Relaxed point defects in TeCd4Si3Be3O12 (P-43n)

Each is one defect in a periodic cell, named by the atoms that it adds and removes. Nearby atoms may have rearranged, and its site needn't be the most stable one. Unless it was free, the lattice is the bulk crystal's, which may come from another functional.

Si in place of one O atom (Be12Cd16O47Si13Te4, charge +2), loosely relaxed in r2SCAN:
92
Lattice="8.5905 8.5905 0 8.5905 0 -8.5905 0 8.5905 -8.5905" pbc="T T T"
Cd 15.577 15.684 -15.871
Cd 10.166 10.015 -15.534
O 7.71 7.785 -13.5
Si 9.063 8.925 -13.525
Si 8.655 6.491 -12.908
Te 12.866 12.844 -12.931
Be 11.35 8.189 -12.795
Be 6.17 8.897 -12.784
Si 8.195 10.845 -12.662
O 9.862 7.637 -12.516
O 6.746 10.275 -12.153
O 5.524 8.021 -11.675
O 11.768 9.141 -11.705
O 8.1 5.752 -11.617
O 9.073 11.592 -11.534
Cd 5.816 5.835 -11.302
Cd 11.26 11.324 -11.284
Be 8.601 4.32 -10.749
Si 4.274 8.546 -10.741
Si 12.966 8.601 -10.707
Be 8.597 12.918 -10.676
Cd 15.567 10.239 -10.277
Cd 10.197 15.577 -10.264
O 7.309 3.804 -9.949
O 3.774 7.236 -9.926
O 12.345 7.345 -9.869
Cd 6.889 10.255 -9.926
O 9.893 13.427 -9.874
O 9.815 4.795 -9.798
Cd 10.191 6.948 -9.83
O 4.765 9.76 -9.783
O 13.434 9.864 -9.828
O 7.36 12.423 -9.764
O 5.599 5.554 -9.161
O 11.613 11.61 -9.133
Si 6.475 4.296 -8.635
Be 4.354 6.431 -8.645
Be 12.857 6.431 -8.584
Be 12.895 10.757 -8.599
Si 10.768 12.902 -8.616
Si 10.71 4.227 -8.539
Te 8.594 8.677 -8.541
Be 4.256 10.688 -8.546
Si 6.418 12.915 -8.538
O 5.566 3.057 -8.098
O 3.114 5.535 -8.093
O 11.554 5.56 -8.062
O 5.568 11.599 -8.057
O 4.962 7.356 -7.471
O 7.391 4.785 -7.385
O 13.403 7.348 -7.351
O 9.852 3.641 -7.285
O 3.755 9.783 -7.274
O 12.359 9.884 -7.34
O 9.87 12.443 -7.329
O 7.28 13.489 -7.269
Cd 7.093 6.943 -7.005
Cd 10.21 10.261 -6.984
Si 4.438 8.527 -6.496
Si 12.871 8.611 -6.468
Be 8.575 12.926 -6.459
Be 8.598 4.237 -6.427
Cd 2.797 5.642 -5.959
Cd 5.762 2.814 -5.93
Cd 11.294 5.902 -5.854
Cd 5.913 11.271 -5.867
O 5.544 0.571 -5.593
O 9.128 5.515 -5.577
O 11.629 8.072 -5.577
O 5.658 9.104 -5.601
O 8.086 11.66 -5.597
O 7.963 3.071 -5.456
O 0.558 5.614 -5.548
O 3.353 7.792 -5.503
O 7.343 7.294 -4.831
O 9.885 9.889 -4.828
Si 8.607 6.41 -4.318
Be 6.51 8.581 -4.317
Be 10.738 8.594 -4.322
Si 8.617 10.778 -4.332
Te 4.274 4.29 -4.168
O 9.872 7.308 -3.833
O 7.364 9.876 -3.822
O 0.536 3.134 -3.106
O 3.032 0.504 -3.045
O 8.092 5.531 -3.044
O 5.617 8.065 -3.014
Cd 2.665 2.64 -2.656
Cd 5.951 5.895 -2.679
O 3.038 3.009 -0.501
O 5.513 5.556 -0.507
Te 8.598 8.624 -0.236

Si in place of one O atom (Be12Cd16O47Si13Te4, charge +4), loosely relaxed in r2SCAN:
92
Lattice="8.5905 8.5905 0 8.5905 0 -8.5905 0 8.5905 -8.5905" pbc="T T T"
Cd 15.576 15.577 -16.051
Cd 10.137 10.156 -15.46
O 7.57 7.555 -13.58
Si 8.712 8.803 -13.354
Te 12.921 12.895 -13.016
Si 8.611 6.33 -12.93
Be 6.202 8.58 -12.913
Be 11.203 8.234 -12.751
Si 8.411 11.134 -12.85
O 9.67 7.662 -12.52
O 7.604 9.73 -12.407
O 9.265 11.689 -11.669
O 8.057 5.672 -11.615
O 5.609 8.056 -11.629
O 11.683 9.094 -11.628
Cd 5.775 5.802 -11.269
Cd 11.51 11.346 -11.283
Si 4.304 8.569 -10.75
Be 8.575 4.299 -10.728
Si 12.942 8.584 -10.681
Be 8.622 12.967 -10.682
Cd 15.589 10.236 -10.232
Cd 10.22 15.597 -10.226
O 7.279 3.811 -9.935
O 3.793 7.273 -9.929
O 7.35 12.336 -9.884
O 9.804 4.792 -9.793
O 12.364 7.324 -9.829
O 4.8 9.795 -9.807
O 13.425 9.876 -9.843
Cd 6.92 10.169 -9.817
O 9.849 13.452 -9.831
Cd 10.217 6.927 -9.736
O 5.567 5.596 -9.139
O 11.64 11.636 -9.149
Si 6.46 4.343 -8.634
Be 12.883 6.408 -8.571
Be 4.316 6.459 -8.631
Be 4.245 10.712 -8.556
Be 12.908 10.777 -8.609
Si 6.467 12.856 -8.598
Si 10.764 12.898 -8.613
Si 10.711 4.238 -8.544
Te 8.642 8.621 -8.464
O 5.571 3.09 -8.096
O 11.579 5.548 -8.061
O 3.078 5.559 -8.102
O 5.601 11.566 -8.088
O 7.388 4.904 -7.431
O 4.833 7.361 -7.385
O 7.384 13.416 -7.365
O 9.824 3.706 -7.27
O 13.427 7.347 -7.337
O 3.695 9.848 -7.265
O 12.414 9.916 -7.316
O 9.919 12.379 -7.322
Cd 6.98 7.022 -6.966
Cd 10.247 10.233 -6.927
Be 8.564 4.408 -6.507
Si 4.317 8.577 -6.457
Si 12.889 8.612 -6.466
Be 8.632 12.856 -6.485
Cd 5.56 2.825 -5.965
Cd 2.87 5.686 -5.975
Cd 11.273 5.941 -5.869
Cd 5.947 11.241 -5.892
O 9.12 5.586 -5.58
O 11.629 8.096 -5.59
O 8.093 11.633 -5.594
O 5.547 0.585 -5.548
O 7.822 3.236 -5.522
O 0.634 5.529 -5.544
O 3.087 7.95 -5.54
O 5.542 9.1 -5.539
O 7.325 7.332 -4.804
O 9.873 9.879 -4.788
Si 8.604 6.464 -4.306
Be 6.463 8.597 -4.283
Be 10.747 8.604 -4.308
Si 8.595 10.762 -4.31
Te 4.257 4.301 -4.108
O 9.873 7.336 -3.788
O 7.325 9.882 -3.794
O 3.091 0.524 -3.078
O 0.506 3.108 -3.072
O 8.09 5.535 -3.059
O 5.588 8.064 -2.997
Cd 5.953 5.916 -2.696
Cd 2.615 2.628 -2.647
O 3.019 3.006 -0.496
O 5.581 5.548 -0.5
Te 0.081 0.09 -0.094

Si in place of one O atom (Be12Cd16O47Si13Te4, charge -2), loosely relaxed in r2SCAN:
92
Lattice="8.5905 8.5905 0 8.5905 0 -8.5905 0 8.5905 -8.5905" pbc="T T T"
Cd 10.206 10.187 -16.177
Cd 15.988 16.178 -15.318
Si 9.217 9.112 -14.266
O 7.273 7.261 -12.98
Si 8.337 10.789 -12.996
Be 10.858 8.302 -12.903
Te 12.847 12.815 -12.872
Si 8.62 6.362 -12.754
Be 6.355 8.631 -12.745
O 7.027 10.04 -12.28
O 10.012 7.055 -12.227
O 9.078 11.481 -11.672
O 8.083 5.386 -11.571
O 5.421 8.069 -11.569
O 11.52 9.089 -11.626
Cd 5.918 5.911 -11.419
Cd 11.21 11.25 -11.279
Si 12.848 8.629 -10.777
Be 8.619 12.824 -10.795
Be 8.639 4.214 -10.689
Si 4.213 8.648 -10.683
Cd 10.255 6.988 -10.051
Cd 15.63 10.199 -10.126
Cd 6.976 10.272 -10.115
Cd 10.209 15.592 -10.125
O 9.927 4.784 -9.872
O 4.774 9.935 -9.863
O 13.374 9.924 -9.936
O 9.927 13.34 -9.945
O 7.397 3.708 -9.763
O 12.414 7.398 -9.802
O 7.395 12.418 -9.792
O 3.704 7.421 -9.743
O 5.485 5.487 -9.269
O 11.588 11.569 -9.076
Si 6.411 4.317 -8.614
Be 4.322 6.421 -8.607
Be 12.945 6.45 -8.554
Te 8.627 8.661 -8.601
Be 12.887 10.723 -8.609
Si 10.729 12.87 -8.609
Si 10.715 4.345 -8.52
Be 4.36 10.716 -8.512
Si 6.456 12.925 -8.543
O 5.528 3.057 -8.06
O 3.035 5.535 -8.077
O 11.595 5.625 -8.045
O 5.637 11.583 -8.044
O 7.261 4.946 -7.389
O 4.943 7.252 -7.376
O 9.749 3.891 -7.321
O 13.493 7.285 -7.292
O 3.892 9.741 -7.336
O 12.4 9.802 -7.339
O 9.807 12.4 -7.347
O 7.279 13.489 -7.279
Cd 10.234 10.231 -6.982
Cd 7.118 7.094 -6.918
Be 8.496 4.406 -6.451
Si 4.426 8.5 -6.453
Si 12.913 8.526 -6.443
Be 8.521 12.947 -6.438
Cd 5.773 2.677 -5.871
Cd 2.65 5.821 -5.887
Cd 11.312 5.878 -5.852
Cd 5.923 11.289 -5.869
O 9.109 5.726 -5.692
O 5.741 9.088 -5.677
O 5.535 0.479 -5.504
O 0.478 5.563 -5.511
O 11.633 8.057 -5.547
O 8.09 11.659 -5.521
O 7.809 3.403 -5.388
O 3.375 7.856 -5.397
O 9.794 9.787 -4.853
O 7.383 7.371 -4.718
Si 8.643 6.435 -4.303
Be 6.453 8.627 -4.296
Be 10.73 8.577 -4.283
Si 8.591 10.73 -4.28
Te 4.335 4.374 -4.223
O 9.94 7.256 -3.764
O 7.277 9.921 -3.771
O 8.129 5.393 -3.184
O 5.416 8.11 -3.182
O 2.954 0.579 -2.987
O 0.58 2.942 -2.982
Cd 2.775 2.792 -2.627
Cd 6.03 6.012 -2.629
Te 7.791 7.769 -0.838
O 5.404 5.403 -0.566
O 2.996 3.009 -0.36

Si in place of one O atom (Be12Cd16O47Si13Te4, charge +3, atomic moments summing to 0.5 μB), loosely relaxed in r2SCAN:
92
Lattice="8.5905 8.5905 0 8.5905 0 -8.5905 0 8.5905 -8.5905" pbc="T T T"
Cd 15.543 15.607 -15.861
Cd 10.174 10.12 -15.776
Si 8.995 8.816 -13.599
O 7.665 7.716 -13.519
Si 8.634 6.429 -12.903
Te 12.9 12.853 -12.95
Be 6.175 8.853 -12.801
Si 8.255 10.899 -12.759
Be 11.325 8.184 -12.734
O 9.806 7.648 -12.561
O 6.923 10.153 -12.202
O 5.519 8.027 -11.671
O 8.079 5.733 -11.601
O 11.744 9.115 -11.643
O 9.142 11.576 -11.618
Cd 5.789 5.837 -11.286
Cd 11.346 11.338 -11.282
Be 8.597 4.332 -10.736
Si 4.273 8.559 -10.736
Si 12.975 8.59 -10.676
Be 8.614 12.9 -10.704
Cd 10.221 15.544 -10.258
Cd 15.585 10.269 -10.25
Cd 6.913 10.219 -9.957
O 7.319 3.82 -9.915
O 3.772 7.268 -9.898
O 9.887 13.399 -9.879
O 9.837 4.824 -9.819
O 12.367 7.333 -9.836
O 4.786 9.784 -9.801
O 13.458 9.858 -9.812
O 7.364 12.384 -9.817
Cd 10.215 6.972 -9.72
O 5.583 5.578 -9.146
O 11.632 11.608 -9.137
Si 6.464 4.324 -8.621
Si 10.721 4.253 -8.562
Be 4.333 6.442 -8.627
Be 12.885 6.42 -8.573
Be 4.277 10.707 -8.567
Be 12.904 10.758 -8.594
Si 6.449 12.885 -8.567
Si 10.768 12.884 -8.618
Te 8.572 8.679 -8.483
O 5.566 3.073 -8.093
O 3.086 5.542 -8.104
O 11.585 5.553 -8.059
O 5.572 11.598 -8.073
O 7.372 4.837 -7.377
O 4.892 7.342 -7.403
O 9.833 3.693 -7.312
O 13.398 7.34 -7.327
O 3.746 9.816 -7.281
O 12.368 9.886 -7.335
O 9.892 12.413 -7.324
O 7.329 13.442 -7.304
Cd 7.037 6.974 -6.977
Cd 10.224 10.248 -6.946
Be 8.584 4.302 -6.457
Si 4.385 8.556 -6.472
Si 12.87 8.615 -6.456
Be 8.603 12.889 -6.464
Cd 2.819 5.671 -5.977
Cd 5.717 2.818 -5.94
Cd 11.295 5.919 -5.852
Cd 5.933 11.262 -5.886
O 5.542 0.583 -5.583
O 9.132 5.544 -5.584
O 11.623 8.086 -5.568
O 5.606 9.103 -5.562
O 8.09 11.647 -5.586
O 7.955 3.092 -5.527
O 0.576 5.581 -5.54
O 3.203 7.904 -5.524
O 7.338 7.306 -4.812
O 9.882 9.892 -4.797
Si 8.609 6.423 -4.316
Be 6.495 8.584 -4.29
Be 10.735 8.6 -4.303
Si 8.608 10.775 -4.31
Te 4.277 4.309 -4.16
O 9.868 7.318 -3.807
O 7.354 9.874 -3.793
O 0.521 3.129 -3.079
O 8.101 5.509 -3.061
O 3.03 0.517 -3.033
O 5.613 8.056 -2.997
Cd 2.655 2.655 -2.681
Cd 5.967 5.892 -2.684
O 3.008 2.991 -0.501
O 5.564 5.562 -0.497
Te 8.569 8.569 -0.184

Si in place of one O atom (Be12Cd16O47Si13Te4, charge -1, atomic moments summing to 0.4 μB), loosely relaxed in r2SCAN:
92
Lattice="8.5905 8.5905 0 8.5905 0 -8.5905 0 8.5905 -8.5905" pbc="T T T"
Cd 10.233 10.181 -16.255
Cd 15.843 15.845 -15.412
Si 9.041 9.047 -14.51
O 7.208 7.21 -13.084
Si 8.416 10.718 -12.981
Te 12.863 12.854 -12.871
Si 8.58 6.384 -12.774
Be 10.915 8.294 -12.788
Be 6.352 8.603 -12.779
O 7.119 9.954 -12.287
O 9.891 7.223 -12.246
O 9.136 11.443 -11.677
O 5.437 8.069 -11.574
O 11.531 9.121 -11.604
O 8.09 5.45 -11.543
Cd 5.908 5.915 -11.366
Cd 11.281 11.316 -11.251
Be 8.635 12.802 -10.802
Be 8.64 4.248 -10.685
Si 12.855 8.635 -10.746
Si 4.233 8.656 -10.682
Cd 10.249 15.562 -10.161
Cd 7.004 10.243 -10.124
Cd 15.622 10.246 -10.143
Cd 10.208 7.01 -10.037
O 9.947 4.81 -9.889
O 4.806 9.942 -9.869
O 13.384 9.931 -9.921
O 9.932 13.322 -9.948
O 7.399 3.749 -9.753
O 12.384 7.406 -9.788
O 7.407 12.4 -9.796
O 3.729 7.434 -9.732
O 5.492 5.51 -9.212
O 11.604 11.578 -9.059
Si 6.414 4.321 -8.584
Be 4.304 6.43 -8.583
Te 8.592 8.647 -8.557
Be 12.896 10.727 -8.587
Si 6.471 12.921 -8.552
Si 10.725 12.866 -8.601
Si 10.731 4.348 -8.54
Be 12.935 6.451 -8.55
Be 4.378 10.738 -8.535
O 3.009 5.549 -8.081
O 5.539 3.051 -8.045
O 11.612 5.614 -8.037
O 5.643 11.601 -8.032
O 9.76 3.864 -7.356
O 3.883 9.773 -7.354
O 7.256 4.919 -7.338
O 4.867 7.239 -7.303
O 13.494 7.288 -7.279
O 12.393 9.802 -7.342
O 9.814 12.39 -7.336
O 7.308 13.501 -7.286
Cd 10.233 10.212 -6.976
Cd 7.06 7.065 -6.906
Be 8.526 4.371 -6.454
Si 4.37 8.535 -6.444
Si 12.919 8.546 -6.434
Be 8.55 12.926 -6.423
Cd 2.678 5.819 -5.9
Cd 11.31 5.895 -5.851
Cd 5.923 11.269 -5.862
Cd 5.785 2.712 -5.846
O 9.117 5.686 -5.684
O 5.674 9.082 -5.635
O 5.54 0.516 -5.508
O 0.508 5.547 -5.482
O 11.644 8.068 -5.539
O 8.084 11.657 -5.524
O 7.889 3.285 -5.424
O 3.204 7.973 -5.442
O 9.806 9.805 -4.835
O 7.375 7.355 -4.716
Si 8.646 6.422 -4.311
Be 6.444 8.618 -4.285
Be 10.737 8.583 -4.278
Si 8.586 10.733 -4.278
Te 4.35 4.416 -4.205
O 9.94 7.254 -3.781
O 7.272 9.916 -3.78
O 8.143 5.371 -3.19
O 5.4 8.104 -3.169
O 2.966 0.58 -2.981
O 0.557 2.97 -2.986
Cd 2.758 2.791 -2.669
Cd 6.092 6.051 -2.585
Te 7.843 7.867 -0.843
O 5.436 5.43 -0.549
O 3.009 3.014 -0.4

Si in place of one Te atom (Be12Cd16O48Si13Te3, charge -2), loosely relaxed in r2SCAN:
92
Lattice="8.5905 8.5905 0 8.5905 0 -8.5905 0 8.5905 -8.5905" pbc="T T T"
Cd 10.013 10.007 -15.765
Cd 15.762 15.758 -15.764
O 7.305 7.3 -13.436
O 9.882 9.877 -13.435
Si 8.571 6.443 -12.897
Be 6.449 8.566 -12.901
Be 10.736 8.609 -12.901
Si 8.615 10.733 -12.898
Te 12.885 12.878 -12.879
O 9.827 7.348 -12.367
O 7.359 9.826 -12.368
O 8.06 5.566 -11.616
O 5.571 8.055 -11.617
O 11.615 9.121 -11.617
O 9.126 11.608 -11.616
Cd 5.886 5.881 -11.301
Cd 11.303 11.297 -11.304
Be 8.571 4.282 -10.738
Si 4.292 8.567 -10.739
Si 12.895 8.608 -10.741
Be 8.615 12.893 -10.739
Cd 10.201 6.98 -10.203
Cd 6.982 10.198 -10.206
Cd 15.76 10.01 -10.016
Cd 10.015 15.757 -10.014
O 7.304 3.748 -9.882
O 3.753 7.3 -9.885
O 13.431 9.877 -9.885
O 9.883 13.427 -9.885
O 9.831 4.817 -9.828
O 12.363 7.354 -9.833
O 4.821 9.823 -9.834
O 7.355 12.36 -9.829
O 5.569 5.564 -9.128
O 11.616 11.612 -9.129
Si 6.447 4.285 -8.615
Si 10.738 4.284 -8.574
Be 4.287 6.445 -8.618
Be 12.897 6.445 -8.573
Si 0.006 8.585 -8.588
Te 8.594 8.587 -8.594
Be 4.287 10.731 -8.573
Be 12.899 10.731 -8.617
Si 6.447 12.891 -8.575
Si 10.738 12.89 -8.616
O 5.524 3.067 -8.05
O 3.071 5.518 -8.052
O 11.612 5.566 -8.064
O 5.572 11.609 -8.064
O 7.355 4.817 -7.361
O 4.822 7.353 -7.357
O 12.363 9.821 -7.358
O 9.83 12.359 -7.362
O 9.881 3.748 -7.307
O 13.431 7.299 -7.305
O 3.753 9.875 -7.306
O 7.304 13.427 -7.307
Cd 6.985 6.978 -6.986
Cd 10.201 10.196 -6.986
Be 8.616 4.282 -6.453
Be 8.571 12.894 -6.452
Si 4.291 8.608 -6.45
Si 12.895 8.567 -6.449
Cd 5.91 2.681 -5.909
Cd 2.686 5.904 -5.91
Cd 11.297 5.883 -5.89
Cd 5.889 11.291 -5.89
O 9.124 5.568 -5.574
O 11.614 8.056 -5.573
O 5.572 9.119 -5.574
O 8.062 11.608 -5.573
O 5.52 0.542 -5.523
O 8.049 3.068 -5.523
O 0.546 5.517 -5.523
O 3.074 8.043 -5.525
O 7.36 7.35 -4.824
O 9.826 9.824 -4.824
Te 4.297 4.295 -4.303
Si 8.614 6.443 -4.292
Be 6.451 8.609 -4.289
Be 10.736 8.565 -4.289
Si 8.573 10.732 -4.292
O 9.882 7.298 -3.755
O 7.305 9.876 -3.755
O 3.075 0.541 -3.075
O 0.547 3.067 -3.076
O 8.048 5.516 -3.077
O 5.522 8.042 -3.074
Cd 2.688 2.682 -2.688
Cd 5.908 5.902 -2.689
O 3.073 3.069 -0.55
O 5.52 5.515 -0.55

Si in place of one Te atom (Be12Cd16O48Si13Te3, charge -1, atomic moments summing to 0.5 μB), relaxed in r2SCAN:
92
Lattice="8.5905 8.5905 0 8.5905 0 -8.5905 0 8.5905 -8.5905" pbc="T T T"
Cd 10.057 9.967 -15.651
Cd 15.724 15.8 -15.652
O 7.34 7.331 -13.416
O 9.844 9.843 -13.418
Si 8.59 6.437 -12.878
Be 6.451 8.587 -12.882
Be 10.735 8.588 -12.882
Si 8.595 10.738 -12.878
Te 12.885 12.885 -12.89
O 9.85 7.325 -12.34
O 7.336 9.85 -12.339
O 8.055 5.551 -11.616
O 5.565 8.054 -11.629
O 11.621 9.122 -11.63
O 9.133 11.624 -11.617
Cd 5.881 5.883 -11.297
Cd 11.309 11.294 -11.3
Be 8.571 4.265 -10.736
Si 4.303 8.579 -10.74
Si 12.883 8.597 -10.741
Be 8.615 12.91 -10.737
Cd 10.182 6.965 -10.167
Cd 7.004 10.211 -10.168
Cd 15.684 10.01 -10.075
Cd 10.095 15.76 -10.073
O 7.307 3.708 -9.881
O 3.773 7.31 -9.874
O 13.413 9.868 -9.877
O 9.879 13.469 -9.882
O 9.821 4.8 -9.814
O 12.348 7.345 -9.836
O 4.838 9.832 -9.838
O 7.364 12.375 -9.815
O 5.579 5.551 -9.128
O 11.607 11.625 -9.13
Si 6.451 4.268 -8.618
Si 10.735 4.257 -8.572
Be 4.301 6.438 -8.609
Be 12.889 6.438 -8.582
Te 8.597 8.585 -8.582
Be 4.297 10.737 -8.584
Be 12.885 10.737 -8.61
Si 6.45 12.918 -8.572
Si 10.734 12.908 -8.618
O 5.526 3.052 -8.052
O 3.068 5.534 -8.052
O 11.609 5.539 -8.046
O 5.575 11.636 -8.046
O 7.365 4.798 -7.37
O 9.822 12.378 -7.369
O 9.866 3.666 -7.325
O 4.831 7.34 -7.347
O 13.451 7.321 -7.331
O 12.356 9.833 -7.349
O 3.733 9.851 -7.334
O 7.319 13.507 -7.324
Cd 6.998 6.963 -7.002
Cd 10.189 10.212 -7.003
Be 8.612 4.256 -6.456
Si 4.288 8.596 -6.455
Si 12.898 8.578 -6.455
Be 8.574 12.919 -6.457
Cd 5.893 2.696 -5.904
Cd 2.701 5.887 -5.904
Cd 11.299 5.886 -5.873
Cd 5.888 11.29 -5.873
O 5.554 0.534 -5.552
O 9.126 5.542 -5.577
O 3.04 8.051 -5.553
O 11.635 8.054 -5.567
O 5.55 9.122 -5.568
O 8.061 11.633 -5.577
O 8.046 3.04 -5.535
O 0.548 5.544 -5.534
O 7.354 7.341 -4.838
O 9.833 9.834 -4.837
Te 4.296 4.294 -4.303
Si 8.608 6.435 -4.306
Be 6.447 8.601 -4.3
Be 10.739 8.573 -4.3
Si 8.577 10.74 -4.306
O 9.879 7.299 -3.775
O 7.307 9.875 -3.776
O 3.062 0.536 -3.058
O 0.549 3.054 -3.072
O 8.046 5.53 -3.073
O 5.533 8.048 -3.058
Cd 2.696 2.69 -2.711
Cd 5.898 5.894 -2.711
O 3.07 3.048 -0.561
O 5.524 5.536 -0.562
Si 8.584 8.582 -0.097

Si in place of one Cd atom (Be12Cd15O48Si13Te4, charge +2), loosely relaxed in r2SCAN:
92
Lattice="8.5905 8.5905 0 8.5905 0 -8.5905 0 8.5905 -8.5905" pbc="T T T"
Te 8.795 8.814 -16.932
Cd 15.627 15.629 -15.59
Si 10.33 10.351 -15.429
O 9.831 10.142 -13.877
O 7.345 7.269 -13.413
Si 8.561 10.855 -13.015
Be 6.499 8.552 -12.918
Te 12.901 12.916 -12.853
Si 8.592 6.406 -12.824
Be 10.911 8.282 -12.691
O 7.492 9.783 -12.463
O 9.793 7.343 -12.227
O 9.177 11.661 -11.753
O 5.63 8.092 -11.625
O 11.626 9.12 -11.591
O 8.071 5.557 -11.537
Cd 5.889 5.908 -11.273
Cd 11.333 11.315 -11.281
Si 4.341 8.609 -10.777
Be 8.596 12.909 -10.785
Be 8.531 4.263 -10.668
Si 12.871 8.571 -10.663
Cd 7.125 10.128 -10.286
Cd 10.17 15.635 -10.151
Cd 15.605 10.184 -10.134
Cd 10.109 6.895 -10.029
O 3.757 7.356 -9.919
O 7.352 12.325 -9.884
O 9.831 13.44 -9.873
O 7.243 3.771 -9.828
O 12.307 7.298 -9.807
O 4.931 9.809 -9.835
O 13.431 9.822 -9.782
O 9.759 4.716 -9.669
O 5.542 5.648 -9.088
O 11.607 11.628 -9.123
Be 4.471 10.926 -8.892
Si 10.837 4.17 -8.601
Si 6.388 4.355 -8.574
Be 12.89 6.396 -8.564
Be 4.246 6.516 -8.63
Te 8.618 8.625 -8.551
Be 12.874 10.757 -8.564
Si 6.499 12.887 -8.607
Si 10.725 12.904 -8.617
O 3.011 5.596 -8.113
O 5.578 11.636 -8.058
O 5.495 3.118 -8.019
O 11.638 5.434 -7.983
O 7.333 4.951 -7.378
O 4.701 7.513 -7.401
O 7.381 13.453 -7.36
O 10.119 3.317 -7.328
O 13.427 7.306 -7.331
O 12.378 9.864 -7.287
O 9.877 12.395 -7.316
Cd 6.878 7.147 -7.055
O 3.293 9.852 -7.039
Cd 10.206 10.224 -6.958
Si 12.889 8.564 -6.44
Be 8.599 12.894 -6.424
Be 8.272 4.489 -6.259
Si 4.151 8.579 -6.325
Cd 5.702 2.646 -5.884
Cd 2.688 5.718 -5.946
Cd 5.885 11.349 -5.861
Cd 11.301 5.904 -5.828
O 5.581 0.479 -5.564
O 11.611 8.063 -5.558
O 8.045 11.624 -5.555
O 7.855 3.194 -5.543
O 0.552 5.514 -5.473
O 9.103 5.594 -5.542
O 5.408 9.196 -5.515
O 3.028 7.873 -5.402
O 7.28 7.372 -4.859
O 9.848 9.893 -4.788
Te 4.305 4.325 -4.267
Si 8.553 6.516 -4.293
Be 6.379 8.614 -4.27
Be 10.74 8.618 -4.291
Si 8.548 10.743 -4.277
O 9.805 7.398 -3.735
O 7.29 9.852 -3.743
O 3.101 0.571 -3.079
O 8.036 5.588 -3.054
O 0.462 3.029 -2.995
O 5.523 8.054 -2.995
Cd 2.628 2.706 -2.866
Cd 5.877 5.891 -2.693
O 3.176 3.053 -0.716
O 5.567 5.532 -0.533

Si in place of one Be atom (Be11Cd16O48Si13Te4, charge +2), loosely relaxed in r2SCAN:
92
Lattice="8.5905 8.5905 0 8.5905 0 -8.5905 0 8.5905 -8.5905" pbc="T T T"
Cd 10.12 10.215 -15.865
Cd 15.55 15.577 -15.578
O 9.836 9.81 -13.472
O 7.374 7.352 -13.423
Te 12.953 12.934 -12.953
Si 8.568 6.413 -12.881
Be 6.441 8.591 -12.886
Si 10.739 8.589 -12.886
Si 8.567 10.767 -12.892
O 7.368 9.834 -12.35
O 9.839 7.365 -12.299
O 11.643 9.177 -11.666
O 9.176 11.62 -11.663
O 8.08 5.584 -11.593
O 5.569 8.07 -11.623
Cd 5.887 5.907 -11.259
Cd 11.355 11.568 -11.259
Be 8.593 4.287 -10.732
Si 4.298 8.585 -10.74
Si 12.912 8.597 -10.71
Be 8.592 12.883 -10.745
Cd 6.959 10.194 -10.19
Cd 15.594 10.215 -10.199
Cd 10.208 15.583 -10.214
O 7.333 3.773 -9.852
O 9.86 4.812 -9.858
Cd 10.119 6.969 -9.902
O 3.774 7.323 -9.852
O 12.303 7.368 -9.858
O 13.397 9.889 -9.884
O 7.34 12.353 -9.85
O 9.871 13.396 -9.877
O 4.816 9.838 -9.833
O 5.553 5.554 -9.115
O 11.62 11.623 -9.108
Si 6.444 4.295 -8.593
Si 10.748 4.295 -8.593
Be 4.294 6.435 -8.599
Be 12.886 6.45 -8.595
Be 4.296 10.732 -8.588
Be 12.885 10.745 -8.584
Si 6.445 12.886 -8.591
Si 10.73 12.886 -8.592
Te 8.528 8.671 -8.533
O 5.556 3.034 -8.071
O 3.027 5.56 -8.075
O 11.606 5.582 -8.085
O 5.55 11.625 -8.059
O 13.409 7.344 -7.351
O 9.859 3.779 -7.329
O 7.332 4.82 -7.333
O 4.807 7.294 -7.301
O 3.712 9.814 -7.325
O 12.363 9.858 -7.333
O 9.872 12.374 -7.307
O 7.341 13.421 -7.332
Cd 7.006 6.97 -6.985
Cd 10.203 10.186 -6.971
Be 8.592 4.304 -6.453
Si 4.32 8.584 -6.474
Si 12.889 8.597 -6.444
Be 8.593 12.889 -6.438
Cd 5.892 2.68 -5.928
Cd 2.766 5.61 -5.921
Cd 11.26 5.93 -5.904
Cd 5.936 11.277 -5.904
O 5.57 0.52 -5.56
O 8.084 3.005 -5.593
O 9.11 5.557 -5.566
O 11.627 8.075 -5.56
O 0.586 5.562 -5.52
O 3.05 8.002 -5.519
O 5.516 9.125 -5.536
O 8.073 11.645 -5.543
O 7.32 7.33 -4.819
O 9.849 9.854 -4.817
Si 8.589 6.444 -4.302
Be 6.447 8.591 -4.296
Be 10.738 8.592 -4.296
Si 8.589 10.738 -4.29
Te 4.344 4.241 -4.223
O 9.852 7.326 -3.777
O 7.317 9.856 -3.775
O 8.071 5.536 -3.05
O 5.518 8.054 -3.054
O 3.036 0.52 -3.033
O 0.523 3.034 -3.028
Cd 2.679 2.671 -2.695
Cd 5.932 5.9 -2.687
O 3.019 3.012 -0.512
O 5.546 5.553 -0.534
Te 8.532 8.521 -0.07
